Relaxed surfaces of Y3Ni2Sn3 (Cmcm)

Miller indices refer to the conventional cell with roughly a = 4.4 Å, b = 10.8 Å, c = 14.9 Å. A slab's termination, or an adsorbate's site, needn't be the most stable one. Unless it was free, the lattice is the bulk crystal's, which may come from another functional.

A (001) slab (4 Ni, 6 Sn and 6 Y atoms), relaxed in RPBE with the first 8 atoms held:
16
Lattice="4.4762 0 0 2.2381 5.4533 0 0 0 28.2769" pbc="T T F"
Sn 4.476 1.446 10.856
Sn 2.238 4.007 11.985
Ni 4.476 3.213 13.017
Y 2.238 0.862 13.086
Sn 4.476 1.67 15.191
Y 2.238 3.895 15.191
Y 2.238 0.862 17.296
Ni 4.476 3.213 17.365
Sn 2.238 3.769 7.562
Y 4.476 1.561 7.71
Y 4.476 4.596 9.707
Ni 2.238 2.196 9.751
Sn 2.238 4.092 18.254
Ni 2.238 2.058 19.834
Sn 4.476 0.913 20.294
Y 4.476 4.106 20.387

A (001) slab (4 Ni, 6 Sn and 6 Y atoms), relaxed in RPBE with the first 10 atoms held:
16
Lattice="4.4762 0 0 2.2381 5.4533 0 0 0 28.2769" pbc="T T F"
Sn 2.238 3.769 6.312
Y 4.476 1.561 6.46
Ni 2.238 2.196 8.501
Y 4.476 4.596 8.457
Sn 4.476 1.446 9.606
Sn 2.238 4.007 10.735
Y 2.238 0.862 11.836
Ni 4.476 3.213 11.767
Sn 4.476 1.67 13.941
Y 2.238 3.895 13.941
Ni 4.476 3.309 16.022
Y 2.238 0.94 16.198
Sn 2.238 4.092 17.04
Ni 2.238 2.052 18.69
Sn 4.476 0.857 19.174
Y 4.476 4.055 19.177

A (001) slab with CO added as an adsorbate (1 C, 8 Ni, 1 O, 12 Sn and 12 Y atoms), relaxed in RPBE with the first 20 atoms held:
34
Lattice="2.2381 5.4533 0 -6.7143 5.4533 0 0 0 28.2769" pbc="T T F"
Sn -2.238 3.769 6.312
Sn -4.476 9.223 6.312
Y 0 1.561 6.46
Y -2.238 7.014 6.46
Ni -2.238 2.196 8.501
Y -4.476 4.596 8.457
Y 0 4.596 8.457
Ni -4.476 7.649 8.501
Sn 0 1.446 9.606
Sn -2.238 6.899 9.606
Sn -2.238 4.007 10.735
Sn -4.476 9.46 10.735
Ni 0 3.213 11.767
Y -4.476 6.316 11.836
Y 0 6.316 11.836
Ni -2.238 8.667 11.767
Sn 0 1.67 13.941
Y -2.238 3.895 13.941
Sn -2.238 7.123 13.941
Y -4.476 9.349 13.941
Ni 0.01 3.345 15.997
Ni -2.259 8.648 16.127
Y -4.488 6.413 16.16
Y 0.017 6.422 16.213
Sn -4.478 9.622 17.016
Sn -2.238 4.035 17.054
Ni -4.534 7.614 18.649
Sn -2.247 6.513 18.73
Sn -0.001 0.934 19.159
Ni -2.238 2.292 19.18
Y 0.013 4.15 19.212
Y -4.492 4.221 19.218
C -2.311 2.938 20.802
O -2.347 3.265 21.938

A (001) slab with CO added as an adsorbate (1 C, 8 Ni, 1 O, 12 Sn and 12 Y atoms), relaxed in RPBE with the first 20 atoms held:
34
Lattice="2.2381 5.4533 0 -6.7143 5.4533 0 0 0 28.2769" pbc="T T F"
Sn -2.238 3.769 6.312
Sn -4.476 9.223 6.312
Y 0 1.561 6.46
Y -2.238 7.014 6.46
Ni -2.238 2.196 8.501
Y -4.476 4.596 8.457
Y 0 4.596 8.457
Ni -4.476 7.649 8.501
Sn 0 1.446 9.606
Sn -2.238 6.899 9.606
Sn -2.238 4.007 10.735
Sn -4.476 9.46 10.735
Ni 0 3.213 11.767
Y -4.476 6.316 11.836
Y 0 6.316 11.836
Ni -2.238 8.667 11.767
Sn 0 1.67 13.941
Y -2.238 3.895 13.941
Sn -2.238 7.123 13.941
Y -4.476 9.349 13.941
Ni -2.225 8.772 16.02
Y -0.026 6.408 16.139
Ni -0.024 3.138 16.189
Y -4.46 6.41 16.19
Sn -2.242 4.192 17.009
Sn -4.468 9.478 17.066
Sn -0.039 1.128 18.577
Ni -2.311 2.227 18.652
Sn -2.234 6.447 19.107
Ni -4.51 7.732 19.136
Y -0.022 4.239 19.235
Y -4.442 4.243 19.302
C -4.231 8.622 20.609
O -3.584 9.306 21.379

A (001) slab (8 Ni, 12 Sn and 12 Y atoms), relaxed in RPBE with the first 20 atoms held:
32
Lattice="2.2381 5.4533 0 -6.7143 5.4533 0 0 0 28.2769" pbc="T T F"
Sn -2.238 3.769 6.312
Sn -4.476 9.223 6.312
Y 0 1.561 6.46
Y -2.238 7.014 6.46
Ni -2.238 2.196 8.501
Y -4.476 4.596 8.457
Y 0 4.596 8.457
Ni -4.476 7.649 8.501
Sn 0 1.446 9.606
Sn -2.238 6.899 9.606
Sn -2.238 4.007 10.735
Sn -4.476 9.46 10.735
Ni 0 3.213 11.767
Y -4.476 6.316 11.836
Y 0 6.316 11.836
Ni -2.238 8.667 11.767
Sn 0 1.67 13.941
Y -2.238 3.895 13.941
Sn -2.238 7.123 13.941
Y -4.476 9.349 13.941
Ni 0.014 3.292 16.03
Ni -2.229 8.743 16.037
Y -4.471 6.392 16.196
Y -0.001 6.384 16.189
Sn -2.227 4.088 17.033
Sn -4.467 9.557 17.034
Ni -2.226 2.058 18.679
Ni -4.468 7.523 18.681
Sn 0.016 0.856 19.16
Y -4.46 4.057 19.172
Y 0.006 4.056 19.172
Sn -2.229 6.317 19.161

A (010) slab (8 Ni, 12 Sn and 12 Y atoms), relaxed in r2SCAN:
32
Lattice="4.4161 0 0 0 14.8798 0 0 0 24.3379" pbc="T T F"
Y 0 1.524 7.826
Y 0 5.916 7.826
Sn 2.208 8.043 8.146
Sn 2.208 14.277 8.146
Sn 2.208 3.72 8.322
Y 2.208 11.16 8.363
Ni 0 8.95 9.115
Ni 0 13.37 9.115
Ni 2.208 1.603 9.946
Ni 2.208 5.837 9.946
Sn 0 11.16 10.517
Y 0 3.72 10.6
Sn 0 0.582 10.772
Sn 0 6.858 10.772
Y 2.208 9.078 11.273
Y 2.208 13.242 11.273
Y 2.208 1.638 13.065
Y 2.208 5.802 13.065
Sn 0 8.022 13.565
Sn 0 14.298 13.565
Y 0 11.16 13.738
Sn 0 3.72 13.821
Ni 2.208 9.043 14.391
Ni 2.208 13.277 14.391
Ni 0 1.51 15.223
Ni 0 5.93 15.223
Y 2.208 3.72 15.975
Sn 2.208 11.16 16.016
Sn 2.208 0.603 16.192
Sn 2.208 6.837 16.192
Y 0 8.964 16.512
Y 0 13.356 16.512

A (010) slab with H2O added as an adsorbate (2 H, 16 Ni, 1 O, 24 Sn and 24 Y atoms), relaxed in r2SCAN with the first 32 atoms held:
67
Lattice="8.8322 0 0 0 14.8798 0 0 0 24.3379" pbc="T T F"
Y 0 1.524 6.576
Y 4.416 1.524 6.576
Y 0 5.916 6.576
Y 4.416 5.916 6.576
Sn 2.208 8.043 6.896
Sn 6.624 8.043 6.896
Sn 2.208 14.277 6.896
Sn 6.624 14.277 6.896
Sn 2.208 3.72 7.072
Sn 6.624 3.72 7.072
Y 2.208 11.16 7.113
Y 6.624 11.16 7.113
Ni 0 8.95 7.865
Ni 4.416 8.95 7.865
Ni 0 13.37 7.865
Ni 4.416 13.37 7.865
Ni 2.208 1.603 8.696
Ni 6.624 1.603 8.696
Ni 2.208 5.837 8.696
Ni 6.624 5.837 8.696
Sn 0 11.16 9.267
Sn 4.416 11.16 9.267
Y 0 3.72 9.35
Y 4.416 3.72 9.35
Sn 0 0.582 9.522
Sn 4.416 0.582 9.522
Sn 0 6.858 9.522
Sn 4.416 6.858 9.522
Y 2.208 9.078 10.023
Y 6.624 9.078 10.023
Y 2.208 13.242 10.023
Y 6.624 13.242 10.023
Y 2.199 1.643 11.808
Y 6.633 1.638 11.817
Y 2.199 5.797 11.808
Y 6.633 5.802 11.817
Sn 0.004 8.023 12.316
Sn 4.415 8.018 12.311
Sn 0.004 14.296 12.316
Sn 4.415 14.302 12.311
Sn 4.404 3.72 12.526
Y 0.003 11.16 12.485
Y 4.415 11.16 12.482
Sn 0.01 3.72 12.629
Ni 6.625 9.036 13.14
Ni 2.211 9.052 13.119
Ni 2.211 13.268 13.119
Ni 6.625 13.284 13.14
Ni 4.415 1.523 13.966
Ni 8.819 1.478 13.982
Ni 4.415 5.917 13.966
Ni 8.819 5.962 13.982
Y 6.521 3.72 14.695
Y 2.279 3.72 14.796
Sn 2.208 11.16 14.76
Sn 6.624 11.16 14.759
Sn 2.211 0.579 14.909
Sn 2.211 6.861 14.909
Sn 6.616 0.616 14.971
Sn 6.616 6.824 14.971
Y 4.422 8.97 15.255
Y 8.824 8.966 15.258
Y 4.422 13.35 15.255
Y 8.824 13.353 15.258
H 0.378 2.935 16.642
H 0.378 4.505 16.642
O 0.942 3.72 16.786

A (010) slab with H2O added as an adsorbate (2 H, 16 Ni, 1 O, 24 Sn and 24 Y atoms), relaxed in r2SCAN with the first 32 atoms held:
67
Lattice="8.8322 0 0 0 14.8798 0 0 0 24.3379" pbc="T T F"
Y 0 1.524 6.576
Y 4.416 1.524 6.576
Y 0 5.916 6.576
Y 4.416 5.916 6.576
Sn 2.208 8.043 6.896
Sn 6.624 8.043 6.896
Sn 2.208 14.277 6.896
Sn 6.624 14.277 6.896
Sn 2.208 3.72 7.072
Sn 6.624 3.72 7.072
Y 2.208 11.16 7.113
Y 6.624 11.16 7.113
Ni 0 8.95 7.865
Ni 4.416 8.95 7.865
Ni 0 13.37 7.865
Ni 4.416 13.37 7.865
Ni 2.208 1.603 8.696
Ni 6.624 1.603 8.696
Ni 2.208 5.837 8.696
Ni 6.624 5.837 8.696
Sn 0 11.16 9.267
Sn 4.416 11.16 9.267
Y 0 3.72 9.35
Y 4.416 3.72 9.35
Sn 0 0.582 9.522
Sn 4.416 0.582 9.522
Sn 0 6.858 9.522
Sn 4.416 6.858 9.522
Y 2.208 9.078 10.023
Y 6.624 9.078 10.023
Y 2.208 13.242 10.023
Y 6.624 13.242 10.023
Y 2.199 1.646 11.827
Y 6.633 1.646 11.826
Y 2.204 5.794 11.822
Y 6.628 5.794 11.822
Sn 0 8.017 12.318
Sn 4.416 8.036 12.287
Sn -0.001 14.305 12.322
Sn 4.416 14.279 12.273
Sn 4.417 3.712 12.546
Y 4.415 11.159 12.474
Y 8.83 11.161 12.481
Sn 0 3.726 12.659
Ni 2.205 9.044 13.128
Ni 6.627 9.045 13.127
Ni 2.205 13.283 13.131
Ni 6.627 13.281 13.13
Ni 4.414 1.437 13.922
Ni 4.411 5.973 13.922
Ni 8.828 1.5 13.987
Ni 8.828 5.955 13.99
Y 2.35 3.745 14.797
Y 6.485 3.745 14.798
Sn 2.21 11.162 14.753
Sn 6.617 11.162 14.753
Sn 2.189 0.598 14.943
Sn 6.637 0.597 14.945
Sn 2.2 6.851 14.942
Sn 6.623 6.851 14.942
Y 4.412 8.967 15.239
Y 4.412 13.363 15.229
Y 8.829 8.98 15.256
Y 8.83 13.341 15.262
H 4.42 2.333 16.025
O 4.419 3.289 16.367
H 4.418 3.25 17.334

A (010) slab with NH3 added as an adsorbate (3 H, 1 N, 16 Ni, 24 Sn and 24 Y atoms), relaxed in r2SCAN with the first 32 atoms held:
68
Lattice="8.8322 0 0 0 14.8798 0 0 0 24.3379" pbc="T T F"
Y 0 1.524 6.576
Y 4.416 1.524 6.576
Y 0 5.916 6.576
Y 4.416 5.916 6.576
Sn 2.208 8.043 6.896
Sn 6.624 8.043 6.896
Sn 2.208 14.277 6.896
Sn 6.624 14.277 6.896
Sn 2.208 3.72 7.072
Sn 6.624 3.72 7.072
Y 2.208 11.16 7.113
Y 6.624 11.16 7.113
Ni 0 8.95 7.865
Ni 4.416 8.95 7.865
Ni 0 13.37 7.865
Ni 4.416 13.37 7.865
Ni 2.208 1.603 8.696
Ni 6.624 1.603 8.696
Ni 2.208 5.837 8.696
Ni 6.624 5.837 8.696
Sn 0 11.16 9.267
Sn 4.416 11.16 9.267
Y 0 3.72 9.35
Y 4.416 3.72 9.35
Sn 0 0.582 9.522
Sn 4.416 0.582 9.522
Sn 0 6.858 9.522
Sn 4.416 6.858 9.522
Y 2.208 9.078 10.023
Y 6.624 9.078 10.023
Y 2.208 13.242 10.023
Y 6.624 13.242 10.023
Y 2.207 1.64 11.81
Y 6.625 1.64 11.816
Y 2.207 5.8 11.81
Y 6.625 5.8 11.816
Sn 0.001 8.02 12.311
Sn 4.415 8.019 12.313
Sn 0.001 14.299 12.311
Sn 4.415 14.301 12.313
Y 0.002 11.16 12.481
Y 4.416 11.16 12.482
Sn 0.009 3.72 12.582
Sn 4.405 3.72 12.574
Ni 2.209 9.049 13.121
Ni 6.624 9.037 13.137
Ni 2.209 13.271 13.121
Ni 6.624 13.283 13.137
Ni 4.419 1.506 13.974
Ni 8.83 1.501 13.974
Ni 4.419 5.934 13.974
Ni 8.83 5.939 13.974
Y 6.612 3.72 14.703
Y 2.204 3.72 14.8
Sn 2.209 11.16 14.758
Sn 6.625 11.16 14.759
Sn 2.21 0.578 14.917
Sn 2.21 6.862 14.917
Sn 6.625 0.61 14.962
Sn 6.625 6.83 14.962
Y 4.423 8.97 15.252
Y 8.828 8.97 15.251
Y 4.423 13.349 15.252
Y 8.828 13.35 15.251
N 1.912 3.72 17.27
H 1.383 2.896 17.541
H 1.383 4.544 17.541
H 2.772 3.72 17.808
